Relaxed point defects in ScSBr (Pmmn)

Each is one defect in a periodic cell, named by the atoms that it adds and removes. Nearby atoms may have rearranged, and its site needn't be the most stable one. Unless it was free, the lattice is the bulk crystal's, which may come from another functional.

One S vacancy (Br16S15Sc16, charge +2), relaxed in r2SCAN+rVV10:
47
Lattice="-7.5097 0 7.9408 -7.5097 0 -7.9408 -7.5097 -10.1882 0" pbc="T T T"
S -10.324 -3.822 -7.23
Br -12.209 -6.452 -5.018
Br -8.44 -1.19 -5.02
Br -17.7 -8.919 -3.029
Br -10.455 -8.921 -3.031
Br -14.081 -8.916 -2.9
Br -6.569 -3.851 -2.914
Br -14.078 -3.797 -2.914
Br -10.327 -3.822 -2.926
Sc -19.461 -8.919 -1.257
Sc -8.699 -8.919 -1.257
Sc -15.968 -3.818 -1.067
Sc -12.189 -3.822 -1.067
Sc -8.461 -3.826 -1.07
Sc -4.678 -3.83 -1.068
Sc -15.898 -8.917 -1.015
Sc -12.259 -8.919 -1.017
S -8.36 -6.453 -0.655
S -15.949 -6.363 -0.735
S -12.208 -6.365 -0.74
S -8.441 -1.281 -0.74
S -4.7 -1.284 -0.737
S -12.288 -1.194 -0.654
S -17.841 -8.917 0.675
S -10.318 -8.917 0.677
S -14.078 -3.886 0.74
S -10.323 -3.823 0.71
S -6.57 -3.76 0.735
S -14.078 -8.917 0.766
Sc -17.825 -6.367 1.026
Sc -10.337 -6.367 1.026
Sc -10.312 -1.276 1.028
Sc -2.825 -1.276 1.026
Sc -14.076 -6.407 1.064
Sc -6.568 -6.119 1.14
Sc -14.079 -1.527 1.144
Sc -6.573 -1.239 1.063
Br -8.439 -6.454 2.917
Br -15.966 -6.396 2.915
Br -12.191 -6.396 2.921
Br -12.208 -1.192 2.92
Br -8.457 -1.25 2.92
Br -4.684 -1.249 2.916
Br -10.322 -3.822 5.016
Br -14.08 -8.917 5.153
S -12.289 -6.454 7.283
S -8.358 -1.192 7.287

One S vacancy (Br16S15Sc16), loosely relaxed in r2SCAN+rVV10:
47
Lattice="-7.5097 0 7.9408 -7.5097 0 -7.9408 -7.5097 -10.1882 0" pbc="T T T"
S -10.323 -3.822 -7.174
Br -12.211 -6.487 -5.041
Br -8.434 -1.161 -5.045
Br -17.82 -8.925 -2.913
Br -14.078 -8.901 -2.868
Br -10.333 -8.927 -2.912
Br -14.077 -3.813 -2.89
Br -10.322 -3.834 -2.898
Br -6.567 -3.833 -2.887
Sc -19.686 -8.918 -1.09
Sc -8.467 -8.921 -1.091
Sc -15.948 -8.919 -1.001
Sc -12.207 -8.921 -1.002
Sc -15.955 -3.806 -1.015
Sc -12.199 -3.805 -1.016
Sc -8.447 -3.847 -1.015
Sc -4.689 -3.846 -1.012
S -4.687 -1.286 -0.75
S -15.958 -6.364 -0.743
S -12.197 -6.365 -0.742
S -8.416 -6.407 -0.716
S -8.448 -1.285 -0.746
S -12.227 -1.243 -0.721
S -17.86 -8.917 0.726
S -10.294 -8.917 0.725
S -14.077 -8.921 0.764
S -14.077 -3.803 0.769
S -10.321 -3.822 0.766
S -6.568 -3.847 0.772
Sc -17.828 -6.373 1.014
Sc -14.078 -6.362 1.022
Sc -10.323 -6.373 1.012
Sc -6.567 -6.336 1.046
Sc -14.078 -1.31 1.04
Sc -10.323 -1.275 1.011
Sc -6.565 -1.288 1.016
Sc -2.817 -1.275 1.011
Br -8.433 -6.486 2.902
Br -15.962 -6.374 2.901
Br -12.192 -6.374 2.897
Br -8.45 -1.262 2.893
Br -4.682 -1.261 2.898
Br -12.214 -1.166 2.899
Br -14.077 -8.903 5.014
Br -10.324 -3.835 5.046
S -12.228 -6.406 7.226
S -8.419 -1.244 7.22

One S vacancy (Br16S15Sc16, charge +1, atomic moments summing to 0.5 μB), relaxed in r2SCAN+rVV10:
47
Lattice="-7.5097 0 7.9408 -7.5097 0 -7.9408 -7.5097 -10.1882 0" pbc="T T T"
S -10.323 -3.817 -7.209
Br -12.214 -6.476 -5.041
Br -8.429 -1.164 -5.042
Br -17.79 -8.917 -2.952
Br -10.366 -8.918 -2.951
Br -14.076 -8.907 -2.889
Br -14.079 -3.81 -2.915
Br -10.325 -3.823 -2.916
Br -6.566 -3.826 -2.913
Sc -19.612 -8.915 -1.154
Sc -8.543 -8.913 -1.155
Sc -15.962 -3.807 -1.052
Sc -12.197 -3.809 -1.051
Sc -8.45 -3.828 -1.052
Sc -4.681 -3.831 -1.053
Sc -15.926 -8.912 -1.018
Sc -12.228 -8.914 -1.017
S -15.95 -6.358 -0.737
S -12.203 -6.36 -0.744
S -8.4 -6.408 -0.704
S -8.442 -1.278 -0.744
S -4.695 -1.28 -0.74
S -12.243 -1.229 -0.705
S -17.852 -8.911 0.693
S -10.302 -8.911 0.694
S -14.079 -3.823 0.747
S -10.322 -3.817 0.729
S -6.566 -3.814 0.747
S -14.078 -8.912 0.756
Sc -17.83 -6.366 1.019
Sc -14.071 -6.372 1.045
Sc -10.33 -6.366 1.02
Sc -10.315 -1.268 1.02
Sc -6.572 -1.263 1.041
Sc -2.817 -1.268 1.019
Sc -6.568 -6.255 1.068
Sc -14.078 -1.38 1.066
Br -8.433 -6.475 2.899
Br -15.962 -6.377 2.902
Br -12.19 -6.378 2.913
Br -8.452 -1.254 2.91
Br -4.686 -1.253 2.903
Br -12.215 -1.164 2.898
Br -14.077 -8.909 5.045
Br -10.321 -3.823 5.018
S -12.247 -6.41 7.234
S -8.401 -1.226 7.234

One S vacancy (Br16S15Sc16, charge +2), relaxed in HSE06:
47
Lattice="-7.5097 0 7.9408 -7.5097 0 -7.9408 -7.5097 -10.1882 0" pbc="T T T"
S -10.325 -3.823 -7.24
Br -12.212 -6.457 -5.031
Br -8.437 -1.185 -5.032
Br -17.686 -8.92 -3.024
Br -10.472 -8.921 -3.024
Br -14.079 -8.916 -2.899
Br -6.569 -3.855 -2.894
Br -14.079 -3.793 -2.893
Br -10.326 -3.823 -2.912
Sc -19.442 -8.918 -1.254
Sc -8.717 -8.919 -1.254
Sc -15.972 -3.823 -1.063
Sc -12.187 -3.824 -1.063
Sc -8.462 -3.824 -1.065
Sc -4.676 -3.825 -1.065
Sc -15.892 -8.918 -1.016
Sc -12.266 -8.918 -1.015
S -15.953 -6.367 -0.724
S -12.206 -6.367 -0.727
S -8.442 -1.279 -0.728
S -4.696 -1.279 -0.726
S -8.353 -6.457 -0.641
S -12.295 -1.189 -0.64
S -17.836 -8.917 0.667
S -10.323 -8.917 0.667
S -14.079 -3.897 0.72
S -10.324 -3.823 0.699
S -6.569 -3.749 0.717
S -14.079 -8.918 0.757
Sc -17.826 -6.368 1.023
Sc -10.334 -6.368 1.022
Sc -10.314 -1.276 1.022
Sc -2.823 -1.276 1.023
Sc -14.078 -6.412 1.056
Sc -6.568 -6.098 1.144
Sc -14.08 -1.548 1.145
Sc -6.571 -1.234 1.056
Br -8.437 -6.457 2.907
Br -15.97 -6.397 2.896
Br -12.188 -6.396 2.9
Br -12.21 -1.186 2.907
Br -8.46 -1.249 2.899
Br -4.679 -1.249 2.896
Br -10.322 -3.823 5.029
Br -14.079 -8.917 5.204
S -12.295 -6.456 7.298
S -8.353 -1.19 7.299

One S vacancy (Br16S15Sc16, charge +1, atomic moments summing to 0.4 μB), relaxed in HSE06:
47
Lattice="-7.5097 0 7.9408 -7.5097 0 -7.9408 -7.5097 -10.1882 0" pbc="T T T"
S -10.323 -3.818 -7.22
Br -12.221 -6.484 -5.063
Br -8.425 -1.153 -5.064
Br -17.774 -8.916 -2.938
Br -14.078 -8.909 -2.886
Br -10.381 -8.916 -2.938
Br -14.077 -3.815 -2.887
Br -10.323 -3.821 -2.896
Br -6.567 -3.823 -2.886
Sc -19.598 -8.913 -1.142
Sc -8.557 -8.914 -1.142
Sc -15.926 -8.913 -1.012
Sc -12.229 -8.913 -1.012
Sc -15.962 -3.816 -1.039
Sc -12.193 -3.816 -1.039
Sc -8.452 -3.823 -1.039
Sc -4.683 -3.823 -1.039
S -15.954 -6.363 -0.727
S -12.201 -6.363 -0.731
S -8.396 -6.408 -0.699
S -8.444 -1.274 -0.732
S -4.692 -1.273 -0.729
S -12.248 -1.229 -0.7
S -17.85 -8.912 0.697
S -14.077 -8.913 0.747
S -10.305 -8.912 0.696
S -14.078 -3.841 0.729
S -10.322 -3.818 0.72
S -6.568 -3.796 0.729
Sc -17.832 -6.366 1.013
Sc -14.075 -6.383 1.034
Sc -10.327 -6.366 1.013
Sc -10.318 -1.269 1.013
Sc -6.569 -1.253 1.033
Sc -2.814 -1.269 1.013
Sc -6.566 -6.23 1.054
Sc -14.079 -1.405 1.053
Br -8.425 -6.483 2.875
Br -15.965 -6.373 2.88
Br -12.19 -6.373 2.885
Br -8.455 -1.26 2.884
Br -4.68 -1.261 2.88
Br -12.22 -1.152 2.874
Br -10.323 -3.822 5.043
Br -14.077 -8.91 5.095
S -12.249 -6.407 7.24
S -8.397 -1.229 7.239

One S vacancy (Br16S15Sc16), relaxed in HSE06:
47
Lattice="-7.5097 0 7.9408 -7.5097 0 -7.9408 -7.5097 -10.1882 0" pbc="T T T"
S -10.323 -3.823 -7.187
Br -12.216 -6.493 -5.075
Br -8.427 -1.156 -5.079
Br -17.834 -8.922 -2.883
Br -14.078 -8.91 -2.855
Br -10.322 -8.923 -2.883
Br -14.076 -3.823 -2.861
Br -10.322 -3.829 -2.88
Br -6.568 -3.825 -2.861
Sc -19.728 -8.919 -1.046
Sc -15.967 -8.919 -1.005
Sc -12.189 -8.92 -1.005
Sc -8.426 -8.919 -1.046
Sc -15.958 -3.809 -1.004
Sc -12.195 -3.809 -1.004
Sc -8.45 -3.842 -1.004
Sc -4.687 -3.841 -1.003
S -15.954 -6.365 -0.726
S -12.201 -6.366 -0.722
S -8.43 -6.394 -0.725
S -12.213 -1.255 -0.728
S -8.444 -1.283 -0.722
S -4.691 -1.284 -0.73
S -17.86 -8.918 0.731
S -14.078 -8.919 0.733
S -10.295 -8.918 0.729
S -6.569 -3.851 0.741
S -14.076 -3.799 0.739
S -10.322 -3.823 0.756
Sc -17.83 -6.378 1.013
Sc -14.08 -6.361 1.027
Sc -10.319 -6.378 1.013
Sc -6.569 -6.393 1.005
Sc -14.075 -1.254 1
Sc -10.327 -1.27 1.013
Sc -6.563 -1.287 1.023
Sc -2.815 -1.27 1.013
Br -8.428 -6.492 2.869
Br -15.962 -6.367 2.888
Br -12.192 -6.366 2.881
Br -8.451 -1.275 2.877
Br -4.683 -1.275 2.889
Br -12.219 -1.157 2.867
Br -14.076 -8.912 5.038
Br -10.323 -3.83 5.064
S -12.214 -6.394 7.219
S -8.433 -1.255 7.216
